Relaxed structures: P63/mmc Zn(10-10) on Pnma YScO3(110)

4 cells of Zn(10-10) on 1 of YScO3(110), with [1-210] along [001]; the film is strained by +3.1% and +3.0% in the plane and −2.2% along its normal. The learned potential PET-MAD placed the film on the substrate, for up to three pairs of terminations. DFT then relaxed up to 6 Å on each side of the interface, with the rest of the substrate held and the rest of the film rigid, and the same atoms of each slab alone.

The interface (48 O, 16 Sc, 16 Y and 48 Zn atoms), relaxed in r2SCAN+rVV10:
128
Lattice="5.4169 0 0 0 9.7409 0 0 0 44.8" pbc="T T F"
Y 5.351 0.507 6.64
O 0.87 8.279 6.728
O 3.27 0.289 6.807
O 4.695 2.626 7.141
Sc 2.883 2.087 7.808
Sc 0.089 6.872 7.838
O 1.099 0.922 8.397
Y 2.494 8.783 8.515
O 2.053 3.748 8.593
O 4.571 5.413 8.921
O 1.664 6.723 8.973
O 4.662 8.279 9.034
Y 5.416 3.352 9.126
O 3.737 1.365 9.465
Sc 2.766 5.18 9.895
Sc 0 0.304 10.112
O 1.646 8.969 10.614
O 0.691 2.084 10.937
Y 0.113 6.918 10.898
O 3.753 3.736 11.116
O 1.099 4.944 11.226
O 3.413 6.603 11.421
Y 2.809 1.744 11.487
O 4.366 9.477 11.759
Sc 0 3.511 12.316
Sc 2.708 8.382 12.316
O 1.025 7.305 12.896
O 2.006 0.429 13.209
Y 2.606 5.322 13.178
O 4.392 2.051 13.426
O 1.683 3.296 13.52
O 4.715 4.917 13.737
Y 5.314 0.025 13.767
O 3.734 7.782 14.05
Sc 2.708 1.835 14.63
Sc 0 6.705 14.63
O 1.683 5.629 15.21
Y 0.102 3.646 15.492
O 0.702 8.494 15.523
O 3.734 0.374 15.74
O 1.025 1.619 15.834
O 3.41 3.241 16.051
Y 2.811 8.089 16.081
O 4.392 6.106 16.363
Sc 0 0.159 16.944
Sc 2.708 5.029 16.944
O 1.025 3.952 17.524
Y 2.606 1.969 17.806
O 2.006 6.817 17.837
O 4.392 8.439 18.054
O 1.683 9.684 18.148
O 4.715 1.565 18.365
Y 5.314 6.413 18.395
O 3.734 4.43 18.677
Sc 0 3.353 19.258
Sc 2.708 8.223 19.258
O 1.655 2.266 19.836
Y 0.109 0.258 20.091
O 0.715 5.118 20.167
O 3.806 6.79 20.363
O 1.06 8 20.479
O 3.398 9.659 20.608
Y 2.836 4.8 20.729
O 4.346 2.779 20.96
Sc 2.715 1.676 21.473
Sc 0.066 6.511 21.683
O 1.027 0.656 22.132
Y 2.695 8.335 22.357
O 4.388 4.998 22.608
O 1.908 6.243 22.599
O 2.028 3.397 22.712
O 4.741 7.95 22.933
Y 5.258 2.936 23.024
O 3.84 1.008 23.122
Sc 2.861 4.947 23.846
Sc 0.072 9.594 23.765
O 1.935 8.998 24.324
Y 2.646 1.532 24.839
O 0.523 1.647 24.822
O 3.822 3.418 24.784
Zn 1.675 8.299 26.154
Zn 4.412 8.396 26.535
Zn 4.363 3.942 26.626
Zn 0.24 0.908 26.806
Zn 0.255 6.197 26.79
Zn 3.016 6.189 26.883
Zn 1.587 4.13 27.029
Zn 2.903 0.442 27.424
Zn 3.007 2.796 28.587
Zn 0.21 2.835 28.655
Zn 0.353 7.981 28.792
Zn 3.043 7.975 28.801
Zn 4.381 5.628 29.283
Zn 1.662 5.676 29.313
Zn 4.398 0.574 29.409
Zn 1.594 0.688 29.483
Zn 1.648 3.301 30.824
Zn 4.329 3.35 30.841
Zn 1.67 8.067 30.956
Zn 4.377 8.11 30.99
Zn 0.299 0.775 31.636
Zn 3.008 0.775 31.636
Zn 0.299 5.645 31.636
Zn 3.008 5.645 31.636
Zn 0.299 3.21 33.119
Zn 3.008 3.21 33.119
Zn 0.299 8.08 33.119
Zn 3.008 8.08 33.119
Zn 1.654 0.771 33.777
Zn 4.363 0.771 33.777
Zn 1.654 5.642 33.777
Zn 4.363 5.642 33.777
Zn 1.652 3.213 35.425
Zn 4.361 3.213 35.425
Zn 1.652 8.084 35.425
Zn 4.361 8.084 35.425
Zn 0.298 0.78 35.942
Zn 3.006 0.78 35.942
Zn 0.298 5.651 35.942
Zn 3.006 5.651 35.942
Zn 0.301 3.205 37.791
Zn 3.009 3.205 37.791
Zn 0.301 8.076 37.791
Zn 3.009 8.076 37.791
Zn 1.656 0.762 38.186
Zn 4.364 0.762 38.186
Zn 1.656 5.633 38.186
Zn 4.364 5.633 38.186

The slab of Pnma YScO3(110) alone (48 O, 16 Sc and 16 Y atoms), relaxed in r2SCAN+rVV10:
80
Lattice="5.4169 0 0 0 9.7409 0 0 0 32" pbc="T T F"
Y 5.351 0.507 6.853
O 0.87 8.279 6.94
O 3.27 0.289 7.02
O 4.695 2.626 7.354
Sc 2.883 2.087 8.021
Sc 0.089 6.872 8.05
O 1.099 0.922 8.61
Y 2.494 8.783 8.728
O 2.053 3.748 8.806
O 4.571 5.413 9.134
O 1.664 6.723 9.185
O 4.662 8.279 9.246
Y 5.416 3.352 9.339
O 3.737 1.365 9.677
Sc 2.766 5.18 10.108
Sc 0 0.304 10.325
O 1.646 8.969 10.826
Y 0.113 6.918 11.111
O 0.691 2.084 11.15
O 3.753 3.736 11.328
O 1.099 4.944 11.438
O 3.413 6.603 11.634
Y 2.809 1.744 11.7
O 4.366 9.477 11.971
Sc 0 3.511 12.528
Sc 2.708 8.382 12.528
O 1.025 7.305 13.108
O 2.006 0.429 13.421
Y 2.606 5.322 13.391
O 4.392 2.051 13.638
O 1.683 3.296 13.732
O 4.715 4.917 13.949
Y 5.314 0.025 13.98
O 3.734 7.782 14.262
Sc 2.708 1.835 14.842
Sc 0 6.705 14.842
O 1.683 5.629 15.422
Y 0.102 3.646 15.705
O 0.702 8.494 15.735
O 3.734 0.374 15.952
O 1.025 1.619 16.046
O 3.41 3.241 16.263
Y 2.811 8.089 16.294
O 4.392 6.106 16.576
Sc 0 0.159 17.156
Sc 2.708 5.029 17.156
O 1.025 3.952 17.736
Y 2.606 1.969 18.019
O 2.006 6.817 18.049
O 4.392 8.439 18.266
O 1.683 9.684 18.36
O 4.715 1.565 18.577
Y 5.314 6.413 18.608
O 3.734 4.43 18.89
Sc 0 3.353 19.47
Sc 2.708 8.223 19.47
O 1.656 2.26 20.029
Y 0.101 0.25 20.291
O 0.704 5.132 20.372
O 3.807 6.793 20.572
O 1.046 7.997 20.677
O 3.401 9.651 20.847
Y 2.822 4.813 20.894
O 4.353 2.763 21.172
Sc 2.706 1.686 21.672
Sc 0.06 6.547 21.897
O 1.028 0.633 22.321
Y 2.712 8.382 22.654
O 1.959 3.44 22.763
O 4.372 4.994 22.809
O 1.873 6.312 22.86
O 4.761 7.979 23.205
Y 5.205 2.938 23.262
O 3.811 1.06 23.384
Sc 2.8 4.855 23.944
Sc 0.171 9.646 23.974
O 1.979 9.105 24.64
O 0.556 1.702 24.985
Y 2.633 1.487 25.137
O 3.575 3.452 25.064

The strained slab of P63/mmc Zn(10-10) alone (48 Zn atoms), relaxed in r2SCAN+rVV10:
48
Lattice="5.4169 0 0 0 9.7409 0 0 0 25.6" pbc="T T F"
Zn 1.665 3.636 7.12
Zn 4.373 3.636 7.12
Zn 1.665 8.508 7.127
Zn 4.374 8.508 7.127
Zn 0.312 1.073 7.209
Zn 3.02 1.073 7.209
Zn 0.31 5.941 7.209
Zn 3.019 5.942 7.209
Zn 0.311 2.795 9.239
Zn 3.02 2.795 9.24
Zn 0.312 7.658 9.243
Zn 3.02 7.658 9.243
Zn 1.666 0.502 9.594
Zn 4.374 0.502 9.595
Zn 1.666 5.367 9.595
Zn 4.375 5.366 9.595
Zn 1.666 3.382 11.327
Zn 4.375 3.381 11.327
Zn 1.666 8.258 11.326
Zn 4.375 8.258 11.326
Zn 0.312 0.876 11.968
Zn 3.02 0.876 11.968
Zn 0.312 5.747 11.968
Zn 3.02 5.747 11.968
Zn 0.312 3.312 13.451
Zn 3.02 3.312 13.451
Zn 0.312 8.182 13.451
Zn 3.02 8.182 13.451
Zn 1.667 0.873 14.11
Zn 4.375 0.873 14.11
Zn 1.667 5.744 14.11
Zn 4.375 5.744 14.11
Zn 1.665 3.315 15.758
Zn 4.373 3.315 15.758
Zn 1.665 8.186 15.758
Zn 4.373 8.186 15.758
Zn 0.31 0.882 16.274
Zn 3.019 0.882 16.274
Zn 0.31 5.752 16.274
Zn 3.019 5.752 16.274
Zn 0.314 3.307 18.124
Zn 3.022 3.307 18.124
Zn 0.314 8.177 18.124
Zn 3.022 8.177 18.124
Zn 1.668 0.864 18.519
Zn 4.377 0.864 18.519
Zn 1.668 5.734 18.519
Zn 4.377 5.734 18.519

The interface (48 O, 16 Sc, 16 Y and 48 Zn atoms), relaxed in r2SCAN+rVV10:
128
Lattice="5.4169 0 0 0 9.7409 0 0 0 44.8" pbc="T T F"
O 0.704 5.636 6.504
O 3.444 7.277 7.035
Y 2.659 5.24 7.07
O 3.901 3.228 7.214
Sc 5.254 6.801 7.753
Sc 2.573 2.067 8.033
O 1.339 0.5 8.253
O 1.793 3.787 8.723
Y 2.679 8.495 8.735
O 4.268 5.472 8.987
Y 5.088 3.46 9.148
O 1.553 6.61 9.088
O 4.783 8.318 9.249
O 3.813 1.438 9.456
Sc 0.12 0.326 10.011
Sc 2.597 5.182 10.186
O 1.699 8.982 10.746
O 0.749 2.133 10.903
Y 0.076 7.031 10.981
O 3.719 3.709 11.192
O 1.009 5.007 11.422
O 3.377 6.596 11.53
Y 2.847 1.656 11.563
O 4.395 9.485 11.813
Sc 0 3.511 12.421
Sc 2.708 8.382 12.421
O 1.025 7.305 13.002
O 2.006 0.429 13.314
Y 2.606 5.322 13.284
O 4.392 2.051 13.531
O 1.683 3.296 13.625
O 4.715 4.917 13.842
Y 5.314 0.025 13.873
O 3.734 7.782 14.155
Sc 2.708 1.835 14.735
Sc 0 6.705 14.735
O 1.683 5.629 15.315
Y 0.102 3.646 15.598
O 0.702 8.494 15.628
O 3.734 0.374 15.845
O 1.025 1.619 15.939
O 3.41 3.241 16.156
Y 2.811 8.089 16.187
O 4.392 6.106 16.469
Sc 0 0.159 17.049
Sc 2.708 5.029 17.049
O 1.025 3.952 17.63
Y 2.606 1.969 17.912
O 2.006 6.817 17.942
O 4.392 8.439 18.159
O 1.683 9.684 18.253
O 4.715 1.565 18.47
Y 5.314 6.413 18.501
O 3.734 4.43 18.783
Sc 0 3.353 19.363
Sc 2.708 8.223 19.363
O 1.686 2.27 19.966
Y 0.122 0.342 20.255
O 0.672 5.146 20.261
O 3.708 6.738 20.425
O 0.999 8.025 20.599
Y 2.789 4.692 20.787
O 3.429 9.606 20.826
O 4.41 2.759 21.052
Sc 5.329 6.533 21.64
Sc 2.796 1.652 21.755
O 1.084 0.584 22.369
O 2.045 3.409 22.531
Y 2.44 8.312 22.548
O 4.302 5.061 22.726
O 1.611 6.262 22.814
Y 5.375 3.115 23.082
O 4.536 7.931 23.137
O 4.004 1.362 23.392
Sc 2.577 4.87 23.944
Sc 5.274 9.665 23.945
O 1.395 8.46 24.47
O 0.807 4.45 24.794
Y 5.404 6.522 24.774
O 3.473 5.765 25.445
Zn 1.643 8.971 26.387
Zn 2.753 1.525 26.748
Zn 1.282 3.692 26.658
Zn 4.219 9.009 26.708
Zn 0.074 1.459 26.799
Zn 4.032 3.671 26.825
Zn 2.905 6.752 27.126
Zn 0.321 7.187 27.592
Zn 0.016 4.705 28.682
Zn 2.716 4.513 28.774
Zn 0.109 9.537 28.923
Zn 2.783 9.524 28.877
Zn 1.443 2.05 29.401
Zn 4.144 2.101 29.4
Zn 4.142 6.955 29.511
Zn 1.534 6.712 29.64
Zn 1.409 4.245 30.984
Zn 4.15 4.343 31.012
Zn 1.448 9.132 31.04
Zn 4.148 9.234 31.072
Zn 0.096 1.931 31.759
Zn 2.804 1.931 31.759
Zn 0.096 6.802 31.759
Zn 2.804 6.802 31.759
Zn 0.096 4.366 33.242
Zn 2.804 4.366 33.242
Zn 0.096 9.237 33.242
Zn 2.804 9.237 33.242
Zn 1.45 1.928 33.901
Zn 4.159 1.928 33.901
Zn 1.45 6.798 33.901
Zn 4.159 6.798 33.901
Zn 1.448 4.37 35.549
Zn 4.157 4.37 35.549
Zn 1.448 9.24 35.549
Zn 4.157 9.24 35.549
Zn 0.094 1.937 36.065
Zn 2.802 1.937 36.065
Zn 0.094 6.807 36.065
Zn 2.802 6.807 36.065
Zn 0.097 4.362 37.914
Zn 2.805 4.362 37.914
Zn 0.097 9.232 37.914
Zn 2.805 9.232 37.914
Zn 1.452 1.919 38.309
Zn 4.16 1.919 38.309
Zn 1.452 6.789 38.309
Zn 4.16 6.789 38.309

The slab of Pnma YScO3(110) alone (48 O, 16 Sc and 16 Y atoms), relaxed in r2SCAN+rVV10:
80
Lattice="5.4169 0 0 0 9.7409 0 0 0 32" pbc="T T F"
O 0.704 5.636 6.612
O 3.444 7.277 7.143
Y 2.659 5.24 7.178
O 3.901 3.228 7.322
Sc 5.254 6.801 7.861
Sc 2.573 2.067 8.141
O 1.339 0.5 8.361
O 1.793 3.787 8.831
Y 2.679 8.495 8.842
O 4.268 5.472 9.095
O 1.553 6.61 9.196
Y 5.088 3.46 9.256
O 4.783 8.318 9.357
O 3.813 1.438 9.564
Sc 0.12 0.326 10.119
Sc 2.597 5.182 10.294
O 1.699 8.982 10.854
O 0.749 2.133 11.011
Y 0.076 7.031 11.089
O 3.719 3.709 11.3
O 1.009 5.007 11.53
O 3.377 6.596 11.638
Y 2.847 1.656 11.671
O 4.395 9.485 11.921
Sc 0 3.511 12.529
Sc 2.708 8.382 12.529
O 1.025 7.305 13.109
O 2.006 0.429 13.422
Y 2.606 5.322 13.392
O 4.392 2.051 13.639
O 1.683 3.296 13.733
Y 5.314 0.025 13.981
O 4.715 4.917 13.95
O 3.734 7.782 14.263
Sc 2.708 1.835 14.843
Sc 0 6.705 14.843
O 1.683 5.629 15.423
Y 0.102 3.646 15.706
O 0.702 8.494 15.736
O 3.734 0.374 15.953
O 1.025 1.619 16.047
O 3.41 3.241 16.264
Y 2.811 8.089 16.295
O 4.392 6.106 16.577
Sc 0 0.159 17.157
Sc 2.708 5.029 17.157
O 1.025 3.952 17.737
Y 2.606 1.969 18.02
O 2.006 6.817 18.05
O 4.392 8.439 18.267
O 1.683 9.684 18.361
O 4.715 1.565 18.578
Y 5.314 6.413 18.609
O 3.734 4.43 18.891
Sc 0 3.353 19.471
Sc 2.708 8.223 19.471
O 1.689 2.256 20.086
Y 0.135 0.338 20.325
O 0.664 5.134 20.372
O 3.708 6.725 20.478
O 1.006 8.023 20.694
Y 2.782 4.694 20.912
O 3.457 9.601 20.989
O 4.405 2.747 21.15
Sc 5.301 6.55 21.71
Sc 2.83 1.662 21.89
O 1.109 0.542 22.436
O 2.073 3.41 22.653
Y 2.384 8.268 22.735
O 4.255 5.12 22.806
O 1.555 6.26 22.904
Y 5.385 3.238 23.161
O 4.504 7.953 23.164
O 4.052 1.484 23.634
Sc 5.286 9.658 23.859
Sc 2.544 4.933 24.139
O 1.2 8.498 24.669
Y 5.374 6.499 24.832
O 0.731 4.461 24.856
O 3.41 6.117 25.369
